Relaxed structures from a DFT study of interstitial H near the interface of SiO2 on the polar faces of GaN

They can include metastable forms and reference structures, such as a clean host or a free molecule. Learned potentials proposed many of the starting structures, and made any amorphous part.

A periodic cell (Ga79H7N75O73Si33, net moment 1 μB), relaxed in r2SCAN:
267
Lattice="11.4786 0 0 -0.4415 11.4701 0 0.483 -0.349 25.1699" pbc="T T T"
N 2.314 8.854 0.421
N 8.469 7.209 0.497
N 4.604 11.121 0.592
N 9.393 4.188 0.684
N 6.261 4.888 0.733
N 3.235 5.739 0.703
N 0.132 6.488 0.694
N 5.419 8.017 0.671
N 1.901 0.471 0.833
N 1.027 3.473 0.829
N 10.721 9.574 0.803
N 7.73 10.367 0.829
N 10.326 1.194 0.886
N 7.204 1.933 0.88
N 4.124 2.73 0.955
Ga 1.893 7.069 1.249
Ga 10.27 7.745 1.226
Ga 4.083 9.354 1.205
Ga 3.73 0.891 1.34
Ga 11.14 4.746 1.334
Ga 8.027 5.439 1.25
Ga 7.205 8.561 1.304
Ga 1.041 10.098 1.299
Ga 6.767 0.123 1.375
Ga 8.986 2.433 1.412
Ga 2.777 4.003 1.426
Ga 5.009 6.209 1.358
Ga 0.574 1.711 1.484
Ga 5.891 3.194 1.514
Ga 9.465 10.896 1.477
N 8.076 5.502 3.244
N 1.914 7.049 3.234
N 10.274 7.786 3.212
N 4.104 9.321 3.205
N 6.761 0.13 3.334
N 3.69 0.897 3.321
N 11.17 4.728 3.291
N 4.999 6.258 3.302
N 7.194 8.549 3.255
N 1.036 10.077 3.26
N 0.592 1.683 3.404
N 8.958 2.434 3.365
N 5.879 3.199 3.43
N 2.782 3.982 3.36
N 9.427 10.85 3.4
Ga 9.403 4.232 3.916
Ga 3.229 5.774 3.941
Ga 0.134 6.527 3.881
Ga 8.526 7.287 3.887
Ga 5.424 8.052 3.911
Ga 2.36 8.821 3.914
Ga 10.758 9.549 3.926
Ga 4.554 11.082 3.948
Ga 1.922 0.382 3.951
Ga 10.298 1.172 4.009
Ga 7.198 1.907 4.003
Ga 4.096 2.683 3.997
Ga 1.015 3.476 3.982
Ga 6.329 5.003 3.966
Ga 7.644 10.324 3.958
N 8.535 7.318 5.842
N 1.905 0.383 5.902
N 7.176 1.925 5.945
N 1.018 3.457 5.914
N 9.418 4.224 5.861
N 6.346 5.011 5.93
N 3.25 5.759 5.894
N 0.141 6.522 5.856
N 5.438 8.037 5.886
N 2.362 8.828 5.872
N 10.765 9.569 5.878
N 7.641 10.329 5.912
N 4.556 11.084 5.908
N 10.293 1.164 5.956
N 4.097 2.694 5.953
Ga 8.143 5.534 6.436
Ga 3.663 0.881 6.545
Ga 8.947 2.449 6.522
Ga 11.178 4.729 6.512
Ga 1.92 7.043 6.488
Ga 10.296 7.807 6.512
Ga 9.423 10.818 6.533
Ga 6.757 0.13 6.567
Ga 0.603 1.668 6.556
Ga 5.871 3.231 6.56
Ga 2.764 3.989 6.553
Ga 5.007 6.263 6.574
Ga 7.194 8.55 6.556
Ga 4.124 9.303 6.566
Ga 1.032 10.081 6.565
N 8.262 5.59 8.403
N 1.915 7.057 8.414
N 6.756 0.137 8.518
N 3.633 0.855 8.494
N 0.6 1.66 8.514
N 8.907 2.45 8.453
N 5.812 3.214 8.527
N 2.718 3.993 8.501
N 11.159 4.709 8.459
H 7.272 5.401 8.501
N 10.285 7.819 8.466
N 7.186 8.549 8.518
N 4.137 9.287 8.517
N 1.026 10.082 8.534
N 9.435 10.804 8.481
N 4.974 6.252 8.557
Ga 10.261 1.161 9.01
Ga 0.153 6.526 8.993
Ga 3.992 2.646 9.073
Ga 9.415 4.184 9.119
Ga 1.893 0.373 9.225
Ga 7.156 1.935 9.154
Ga 0.972 3.443 9.191
Ga 3.133 5.786 9.178
Ga 8.548 7.359 9.192
Ga 2.363 8.803 9.173
Ga 10.766 9.552 9.204
Ga 7.668 10.34 9.155
Ga 4.542 11.078 9.158
Ga 5.446 8.035 9.268
Ga 5.743 4.823 9.533
N 10.218 1.175 10.886
N 0.214 6.507 10.857
N 3.983 2.74 10.961
N 9.337 4.2 11.046
N 7.118 1.948 11.095
N 3.224 5.748 11.1
N 2.376 8.785 11.081
N 7.732 10.351 11.098
N 4.532 11.129 11.093
N 0.886 3.416 11.214
N 8.504 7.257 11.154
N 5.485 8.022 11.225
N 10.78 9.479 11.241
N 1.908 0.388 11.272
N 6.152 4.912 11.379
Ga 11.095 4.837 11.603
Ga 6.772 0.126 11.678
Ga 3.736 0.992 11.713
Ga 0.418 1.55 11.716
Ga 8.912 2.404 11.67
Ga 10.346 7.59 11.667
Ga 9.523 10.893 11.677
Ga 5.704 3.038 11.838
Ga 2.707 3.986 11.805
Ga 8.004 5.445 11.75
Ga 1.889 7.018 11.776
Ga 7.24 8.607 11.876
Ga 4.111 9.334 11.89
Ga 1.109 9.999 11.911
Ga 4.871 6.326 12.034
O 10.613 6.034 13.051
O 10.952 0.336 13.182
O 4.85 2.026 13.247
H 2.73 3.944 13.33
H 1.686 6.888 13.284
O 6.705 -0.074 13.443
O 8.962 2.028 13.44
O 8.163 5.303 13.541
O 7.418 8.975 13.66
O 1.405 9.76 13.681
O 4.768 6.397 13.849
Si 9.58 5.582 14.239
Si 9.825 0.941 14.26
Si 7.077 10.388 14.39
Si 4.937 2.419 14.847
O 8.506 11.137 14.769
O 6.036 3.635 14.884
O 10.113 4.262 14.979
O 3.091 8.079 14.997
Si 2.349 9.515 14.952
O 3.509 10.665 14.981
Si 3.891 6.693 15.175
O 9.589 6.841 15.258
O 3.486 2.909 15.358
O 2.798 5.487 15.365
O 10.582 1.689 15.477
O 0.96 3.521 15.698
O 6.084 10.243 15.68
O 5.421 1.2 15.775
Si 10.874 3.217 15.945
Si 2.474 4.021 15.96
O 7.346 5.845 16.026
Si 4.722 11.075 15.979
Si 6.756 4.318 16.172
O 1.494 9.634 16.31
Si 8.495 6.95 16.433
O 4.761 6.8 16.581
O 7.885 3.3 16.712
O 8.158 8.524 16.663
O 10.46 9.894 16.866
O 5.604 4.446 17.311
O 10.333 3.358 17.483
O 2.614 4.085 17.547
Si 0.457 9.621 17.514
Si 8.982 9.659 17.495
O 4.242 10.789 17.497
O 8.055 10.972 17.691
Si 5.252 5.933 17.881
O 9.099 6.467 17.856
Si 8.803 3.206 18.055
O 0.501 8.185 18.293
O 0.868 10.813 18.553
O 6.589 6.43 18.701
O 8.562 1.821 18.833
Si 2.725 4.86 18.94
O 4.05 5.801 18.949
Si 4.854 -0.163 19.02
Si 7.977 0.326 19.004
O 9.346 9.206 19.017
O 8.342 4.365 19.1
Si 8.126 5.973 19.061
O 6.388 0.314 19.169
O 1.438 5.811 19.187
O 3.945 1.165 19.258
Si 0.98 7.313 19.576
O 2.858 3.661 19.995
O 4.007 10.066 20.008
Si 1.165 -0.138 20.087
O 2.266 8.048 20.221
O 1.625 1.397 20.325
Si 3.103 2.099 20.295
O 8.117 11.084 20.348
Si 9.403 10.112 20.369
O 8.598 6.627 20.453
O 10.664 11.111 20.511
O 11.229 7.155 20.642
Si 2.858 9.377 20.931
O 1.653 10.448 21.066
Si 9.767 7.373 21.29
O 9.458 8.954 21.481
O 3.976 2.186 21.651
O 5.36 0.031 22.32
O 3.254 8.926 22.45
Si 4.849 1.472 22.788
O 9.673 6.754 22.812
O 5.74 8.956 23.39
O 4.934 4.463 23.493
O 11.077 4.587 23.521
O 2.341 5.036 23.544
O 1.133 7.648 23.491
O 6.067 2.233 23.555
O 9.792 2.225 23.6
O 8.379 4.413 23.617
O 6.985 6.557 23.639
O 1.136 1.187 23.711
O 7.8 -0.249 23.784
O 4.288 6.905 23.783
O 8.324 8.632 23.828
Si 2.303 8.699 23.763
O 9.924 10.648 23.806
Ga 5.613 10.695 23.765
O 3.715 1.037 23.936
Ga 6.619 4 23.95
Ga 0.777 5.898 23.902
Si 8.539 7.046 23.928
O 1.659 10.199 23.864
Si 9.807 3.765 24.027
Ga 10.871 0.889 24.08
Si 3.79 5.377 24.074
Si 5.746 7.555 24.069
Si 2.328 0.28 24.242
Si 8.457 10.169 24.227
H 7.65 1.551 25.024
H 1.526 3.068 24.976
H 11.149 9.351 24.957
H 4.685 2.404 25.109

A periodic cell (Ga79H7N75O73Si33, charge +1), relaxed in HSE06:
267
Lattice="11.4786 0 0 -0.4415 11.4701 0 0.483 -0.349 25.1699" pbc="T T T"
N 2.301 8.853 0.437
N 8.459 7.209 0.504
N 4.589 11.108 0.59
N 9.384 4.189 0.696
N 3.219 5.744 0.703
N 0.116 6.484 0.711
N 5.411 8.02 0.677
N 1.878 0.459 0.844
N 1 3.468 0.834
N 6.244 4.877 0.78
N 10.706 9.564 0.824
N 7.726 10.347 0.85
N 10.314 1.185 0.895
N 7.185 1.934 0.94
N 4.117 2.724 0.998
Ga 8.022 5.441 1.241
Ga 10.254 7.738 1.247
Ga 4.067 9.347 1.208
Ga 3.71 0.87 1.312
Ga 4.986 6.22 1.348
Ga 1.874 7.07 1.253
Ga 7.198 8.544 1.317
Ga 1.023 10.088 1.308
Ga 6.754 0.097 1.352
Ga 8.99 2.436 1.409
Ga 2.748 4.009 1.398
Ga 11.123 4.747 1.353
Ga 0.56 1.704 1.488
Ga 9.456 10.89 1.488
Ga 5.876 3.194 1.573
N 8.074 5.507 3.237
N 1.892 7.049 3.242
N 10.249 7.778 3.24
N 4.084 9.318 3.214
N 6.746 0.087 3.318
N 3.66 0.861 3.299
N 2.733 3.997 3.335
N 11.136 4.731 3.314
N 4.966 6.277 3.292
N 7.185 8.526 3.276
N 1.013 10.064 3.274
N 0.586 1.68 3.412
N 8.977 2.442 3.365
N 9.414 10.846 3.414
N 5.858 3.188 3.548
Ga 7.262 1.824 3.926
Ga 3.969 2.648 3.907
Ga 6.331 5.087 3.912
Ga 3.204 5.779 3.938
Ga 0.116 6.528 3.899
Ga 8.514 7.269 3.937
Ga 5.406 8.064 3.921
Ga 2.341 8.815 3.924
Ga 10.738 9.539 3.943
Ga 4.536 11.073 3.947
Ga 1.895 0.361 3.955
Ga 10.3 1.164 4.019
Ga 0.976 3.481 3.988
Ga 9.374 4.245 3.957
Ga 7.639 10.297 3.964
Ga 5.831 3.171 5.837
N 1.889 0.376 5.91
N 7.202 1.878 5.886
N 4.017 2.673 5.885
N 0.989 3.465 5.92
N 9.36 4.245 5.909
N 6.302 5.012 5.893
N 3.229 5.761 5.886
N 0.123 6.522 5.873
N 8.499 7.268 5.902
N 5.423 8.042 5.896
N 2.348 8.827 5.888
N 10.742 9.554 5.896
N 7.631 10.318 5.921
N 4.544 11.09 5.912
N 10.282 1.164 5.965
Ga 3.643 0.876 6.549
Ga 8.944 2.456 6.535
Ga 2.736 4.004 6.549
Ga 11.142 4.735 6.53
Ga 1.902 7.04 6.502
Ga 10.267 7.79 6.538
Ga 9.413 10.817 6.543
Ga 6.75 0.114 6.567
Ga 0.593 1.672 6.562
Ga 8.052 5.504 6.603
Ga 4.975 6.269 6.583
Ga 7.186 8.543 6.573
Ga 4.108 9.308 6.569
Ga 1.009 10.077 6.572
H 6.043 3.561 7.759
N 1.932 7.047 8.429
N 6.767 0.15 8.519
N 3.65 0.916 8.496
N 0.612 1.673 8.516
N 8.921 2.459 8.459
N 2.72 4.017 8.486
N 11.137 4.719 8.471
N 4.997 6.276 8.547
N 10.265 7.802 8.49
N 7.198 8.56 8.536
N 4.128 9.326 8.541
N 1.019 10.097 8.545
N 9.436 10.814 8.491
N 8.022 5.514 8.568
N 5.867 3.273 8.71
Ga 10.276 1.174 9.013
Ga 0.161 6.524 9.002
Ga 4.019 2.733 9.078
Ga 9.372 4.228 9.141
Ga 2.335 8.8 9.141
Ga 4.548 11.141 9.128
Ga 1.909 0.399 9.228
Ga 7.206 1.925 9.174
Ga 0.97 3.464 9.188
Ga 3.215 5.78 9.187
Ga 8.52 7.294 9.207
Ga 5.458 8.044 9.212
Ga 10.752 9.548 9.21
Ga 7.679 10.343 9.169
Ga 6.281 5.078 9.373
N 10.236 1.193 10.886
N 0.225 6.527 10.865
N 3.995 2.768 10.955
N 7.133 1.961 11.103
N 9.357 4.216 11.074
N 3.234 5.773 11.107
N 2.377 8.809 11.084
N 7.745 10.377 11.112
N 4.538 11.162 11.105
N 0.9 3.436 11.204
N 8.514 7.278 11.182
N 5.484 8.064 11.229
N 10.796 9.494 11.247
N 1.936 0.415 11.277
N 6.224 4.983 11.331
Ga 4.128 9.353 11.478
Ga 11.108 4.852 11.61
Ga 6.804 0.162 11.712
Ga 3.752 1.057 11.744
Ga 0.437 1.577 11.706
Ga 8.934 2.424 11.679
Ga 10.355 7.603 11.677
Ga 9.544 10.917 11.677
Ga 5.724 3.126 11.757
Ga 2.716 4.006 11.797
Ga 8.041 5.466 11.816
Ga 1.896 7.01 11.782
Ga 7.274 8.631 11.891
Ga 1.102 10.043 11.923
Ga 4.904 6.293 12.001
O 10.635 6.056 13.057
O 10.974 0.35 13.17
O 4.887 2.064 13.212
H 2.724 3.936 13.325
H 1.679 6.953 13.295
O 6.647 -0.164 13.445
O 8.963 2.005 13.434
O 8.216 5.3 13.592
O 7.411 8.953 13.677
O 1.509 9.787 13.659
O 4.782 6.411 13.813
Si 9.843 0.939 14.253
Si 9.637 5.584 14.269
Si 7.085 10.368 14.405
O 8.516 11.128 14.721
Si 4.97 2.432 14.824
O 6.071 3.639 14.887
O 10.189 4.255 14.971
O 3.128 8.07 14.955
Si 2.39 9.505 14.964
O 3.572 10.627 14.98
Si 3.917 6.677 15.153
O 3.521 2.916 15.338
O 2.819 5.477 15.332
O 9.643 6.827 15.3
O 10.6 1.68 15.467
O 5.44 1.199 15.738
O 1.002 3.482 15.711
O 6.127 10.255 15.717
Si 10.913 3.199 15.952
Si 2.506 4.017 15.952
O 7.381 5.843 16.044
Si 4.758 11.083 15.991
Si 6.789 4.318 16.179
O 1.52 9.61 16.305
Si 8.531 6.94 16.458
O 4.782 6.779 16.558
O 7.916 3.301 16.716
O 8.198 8.514 16.677
O 10.496 9.873 16.867
O 5.634 4.443 17.31
O 10.358 3.34 17.481
O 2.648 4.111 17.533
Si 0.489 9.602 17.518
Si 9.024 9.646 17.508
O 4.261 10.822 17.504
O 8.109 10.964 17.7
Si 5.278 5.93 17.87
O 9.124 6.459 17.881
Si 8.829 3.198 18.059
O 0.541 8.172 18.299
O 0.895 10.8 18.546
O 6.612 6.421 18.698
O 8.581 1.814 18.833
Si 2.759 4.865 18.936
O 4.078 5.812 18.938
Si 4.893 -0.174 19.039
Si 8.019 0.315 19.008
O 9.392 9.201 19.026
O 8.368 4.354 19.106
Si 8.142 5.96 19.071
O 6.433 0.274 19.177
O 1.47 5.803 19.207
O 4.005 1.157 19.311
Si 0.999 7.301 19.589
O 2.91 3.656 19.977
O 4.038 10.043 20.011
Si 1.198 -0.136 20.073
O 2.271 8.046 20.247
O 1.651 1.401 20.296
Si 3.129 2.099 20.304
Si 9.444 10.106 20.374
O 8.165 11.084 20.353
O 8.606 6.616 20.463
O 10.707 11.098 20.517
O 11.238 7.139 20.644
Si 2.878 9.375 20.935
O 1.697 10.468 21.056
Si 9.777 7.364 21.29
O 9.483 8.946 21.484
O 3.945 2.197 21.697
O 5.36 0.06 22.339
O 3.25 8.936 22.466
Si 4.823 1.482 22.822
O 9.665 6.755 22.819
O 5.743 8.953 23.388
O 4.941 4.498 23.504
O 11.064 4.587 23.539
O 1.137 7.638 23.514
O 6.02 2.243 23.621
O 9.777 2.226 23.628
O 2.337 5.038 23.554
O 1.122 1.18 23.731
O 8.364 4.415 23.66
O 6.978 6.555 23.658
O 7.786 -0.246 23.848
O 4.276 6.923 23.8
O 8.309 8.631 23.834
Si 2.297 8.695 23.77
O 9.908 10.642 23.833
Ga 5.606 10.689 23.757
Ga 0.771 5.891 23.91
Si 8.532 7.048 23.929
O 1.642 10.189 23.878
O 3.702 1.019 23.973
Si 9.797 3.766 24.042
Ga 6.606 4.002 23.972
Ga 10.856 0.883 24.081
Si 3.783 5.393 24.073
Si 5.743 7.559 24.072
Si 2.308 0.267 24.254
Si 8.447 10.159 24.25
H 1.479 3.059 24.983
H 11.134 9.337 24.979
H 7.607 1.578 25.085
H 4.735 2.401 25.156

A periodic cell (Ga79H7N75O73Si33, charge +1), relaxed in HSE06:
267
Lattice="11.4786 0 0 -0.4415 11.4701 0 0.483 -0.349 25.1699" pbc="T T T"
N 2.298 8.864 0.429
N 8.462 7.215 0.501
N 4.596 11.131 0.603
N 9.386 4.188 0.698
N 3.222 5.746 0.736
N 0.108 6.49 0.709
N 5.41 8.014 0.709
N 1.889 0.47 0.847
N 0.999 3.472 0.838
N 6.246 4.891 0.768
N 10.707 9.573 0.828
N 7.721 10.366 0.845
N 10.31 1.197 0.905
N 7.202 1.928 0.893
N 4.107 2.723 0.949
Ga 8.024 5.444 1.236
Ga 1.864 7.084 1.235
Ga 10.252 7.747 1.248
Ga 4.063 9.369 1.187
Ga 3.714 0.888 1.346
Ga 7.212 8.56 1.299
Ga 1.024 10.102 1.31
Ga 6.758 0.119 1.383
Ga 8.978 2.44 1.433
Ga 2.753 3.986 1.4
Ga 11.123 4.749 1.355
Ga 4.995 6.209 1.379
Ga 0.559 1.708 1.492
Ga 5.876 3.174 1.498
Ga 9.454 10.9 1.489
N 8.082 5.506 3.234
N 1.867 7.074 3.22
N 10.241 7.787 3.242
N 4.069 9.348 3.193
N 6.748 0.121 3.347
N 3.67 0.901 3.33
N 2.75 3.959 3.337
N 11.148 4.732 3.317
N 7.206 8.552 3.255
N 1.015 10.08 3.277
N 0.575 1.68 3.415
N 8.947 2.446 3.389
N 5.863 3.171 3.415
N 4.976 6.265 3.385
N 9.416 10.854 3.416
Ga 3.118 5.757 3.847
Ga 5.425 8.138 3.826
Ga 6.372 4.946 3.892
Ga 0.099 6.535 3.899
Ga 8.505 7.27 3.932
Ga 2.337 8.831 3.921
Ga 10.738 9.55 3.944
Ga 1.905 0.384 3.962
Ga 10.284 1.176 4.022
Ga 7.193 1.895 4.008
Ga 4.076 2.683 3.993
Ga 0.987 3.47 3.991
Ga 9.384 4.243 3.961
Ga 7.641 10.328 3.969
Ga 4.535 11.1 3.958
N 3.163 5.752 5.823
N 5.428 8.097 5.833
N 1.893 0.384 5.917
N 7.166 1.923 5.947
N 4.075 2.703 5.947
N 0.993 3.465 5.924
N 9.361 4.252 5.914
N 6.316 4.989 5.879
Ga 4.953 6.281 5.865
N 0.119 6.527 5.875
N 8.494 7.278 5.899
N 2.35 8.828 5.887
N 10.745 9.558 5.898
N 7.63 10.323 5.927
N 4.541 11.092 5.924
N 10.281 1.167 5.968
Ga 8.936 2.455 6.539
Ga 11.143 4.734 6.53
Ga 1.89 7.051 6.505
Ga 10.264 7.796 6.539
Ga 9.414 10.822 6.545
Ga 6.752 0.131 6.57
Ga 3.647 0.896 6.558
Ga 0.59 1.672 6.565
Ga 5.849 3.215 6.565
Ga 2.743 3.984 6.558
Ga 8.052 5.516 6.6
Ga 7.191 8.55 6.575
Ga 4.101 9.319 6.578
Ga 1.011 10.085 6.575
H 5.219 6.252 7.83
N 1.94 7.038 8.432
N 6.764 0.132 8.525
N 3.646 0.904 8.508
N 0.611 1.666 8.518
N 8.922 2.452 8.465
N 5.85 3.236 8.511
N 2.725 4.013 8.496
N 11.145 4.713 8.472
N 10.26 7.794 8.492
N 7.194 8.551 8.54
N 4.138 9.306 8.549
N 9.44 10.806 8.492
N 8.024 5.502 8.564
N 1.023 10.084 8.55
N 5.019 6.268 8.819
Ga 10.272 1.17 9.013
Ga 0.157 6.519 9.004
Ga 7.169 1.937 9.137
Ga 4.055 2.727 9.079
Ga 9.381 4.216 9.133
Ga 4.545 11.133 9.134
Ga 1.909 0.393 9.231
Ga 0.974 3.453 9.191
Ga 3.172 5.755 9.23
Ga 8.512 7.278 9.214
Ga 2.341 8.793 9.153
Ga 10.752 9.54 9.212
Ga 7.683 10.343 9.17
Ga 5.483 8.092 9.302
Ga 6.323 4.922 9.359
N 10.236 1.181 10.886
N 0.227 6.52 10.866
N 3.996 2.763 10.96
N 7.128 1.951 11.081
N 9.359 4.207 11.068
N 3.22 5.76 11.143
N 2.379 8.798 11.096
N 7.747 10.363 11.114
N 4.534 11.152 11.113
N 0.898 3.426 11.207
N 8.508 7.266 11.186
N 10.794 9.484 11.249
N 1.931 0.406 11.279
N 6.233 4.935 11.328
N 5.484 8.073 11.287
Ga 4.118 9.355 11.53
Ga 11.107 4.843 11.608
Ga 6.806 0.154 11.702
Ga 3.745 1.048 11.74
Ga 0.433 1.568 11.708
Ga 8.928 2.412 11.661
Ga 10.352 7.592 11.678
Ga 9.544 10.909 11.678
Ga 5.725 3.098 11.774
Ga 2.711 3.985 11.814
Ga 8.04 5.447 11.813
Ga 1.887 7.005 11.806
Ga 7.286 8.626 11.916
Ga 1.097 10.036 11.924
Ga 4.915 6.264 12
O 10.631 6.051 13.054
O 10.973 0.346 13.171
O 4.888 2.049 13.222
H 2.707 3.887 13.34
H 1.646 6.964 13.315
O 6.652 -0.181 13.435
O 8.961 2.004 13.422
O 8.212 5.299 13.592
O 7.443 8.951 13.697
O 1.516 9.785 13.658
O 4.798 6.384 13.813
Si 9.841 0.944 14.249
Si 9.633 5.583 14.268
Si 7.094 10.367 14.409
O 8.515 11.14 14.731
Si 4.972 2.424 14.831
O 6.073 3.632 14.89
O 3.151 8.067 14.931
O 10.187 4.257 14.972
Si 2.399 9.496 14.961
O 3.575 10.623 14.979
Si 3.928 6.668 15.146
O 3.525 2.912 15.346
O 2.82 5.475 15.322
O 9.642 6.827 15.297
O 10.6 1.686 15.46
O 5.443 1.193 15.745
O 1.002 3.484 15.707
O 6.131 10.251 15.716
Si 2.506 4.018 15.947
Si 10.914 3.202 15.95
O 7.381 5.842 16.043
Si 4.761 11.076 15.991
Si 6.791 4.316 16.179
O 1.529 9.584 16.303
Si 8.531 6.94 16.455
O 4.782 6.775 16.556
O 7.92 3.302 16.716
O 8.199 8.514 16.677
O 10.502 9.866 16.862
O 5.636 4.441 17.311
O 10.361 3.34 17.481
O 2.646 4.12 17.527
Si 0.494 9.592 17.513
Si 9.029 9.645 17.505
O 4.263 10.804 17.501
O 8.117 10.965 17.697
Si 5.28 5.928 17.87
O 9.125 6.458 17.878
Si 8.833 3.198 18.059
O 0.54 8.165 18.3
O 0.903 10.793 18.537
O 6.613 6.42 18.697
O 8.582 1.815 18.831
Si 2.76 4.866 18.933
O 4.079 5.812 18.938
Si 4.896 -0.182 19.033
Si 8.022 0.314 19.004
O 9.395 9.199 19.023
O 8.372 4.354 19.106
Si 8.144 5.96 19.07
O 6.435 0.27 19.168
O 1.47 5.8 19.211
O 4.004 1.15 19.29
Si 1 7.299 19.591
O 2.908 3.651 19.966
O 4.041 10.041 20.01
Si 1.202 -0.141 20.064
O 2.275 8.043 20.244
O 1.655 1.396 20.284
Si 3.133 2.094 20.285
O 8.166 11.083 20.349
Si 9.445 10.107 20.369
O 8.607 6.619 20.461
O 10.71 11.098 20.506
O 11.239 7.139 20.647
Si 2.88 9.373 20.933
O 1.696 10.464 21.05
Si 9.777 7.367 21.288
O 9.484 8.949 21.483
O 3.961 2.194 21.669
O 5.367 0.05 22.333
O 3.249 8.932 22.464
Si 4.833 1.48 22.799
O 9.663 6.76 22.817
O 5.725 8.965 23.448
O 4.929 4.489 23.519
O 11.062 4.592 23.538
O 1.132 7.645 23.513
O 6.035 2.248 23.581
O 9.78 2.231 23.619
O 2.334 5.043 23.589
O 1.123 1.192 23.746
O 8.366 4.422 23.659
O 6.976 6.566 23.664
O 7.798 -0.241 23.814
O 4.278 6.918 23.821
O 8.311 8.638 23.837
Si 2.291 8.706 23.767
O 9.917 10.649 23.841
Ga 5.613 10.712 23.772
O 3.703 1.024 23.944
Ga 0.762 5.899 23.911
Si 8.533 7.054 23.928
O 1.641 10.201 23.875
Si 9.798 3.768 24.043
Ga 6.607 4.006 23.957
Ga 10.856 0.893 24.092
Si 3.783 5.391 24.099
Si 5.74 7.556 24.099
Si 8.45 10.171 24.245
Si 2.315 0.278 24.254
H 7.666 1.535 25.039
H 1.479 3.062 24.986
H 11.133 9.349 24.984
H 4.675 2.38 25.105
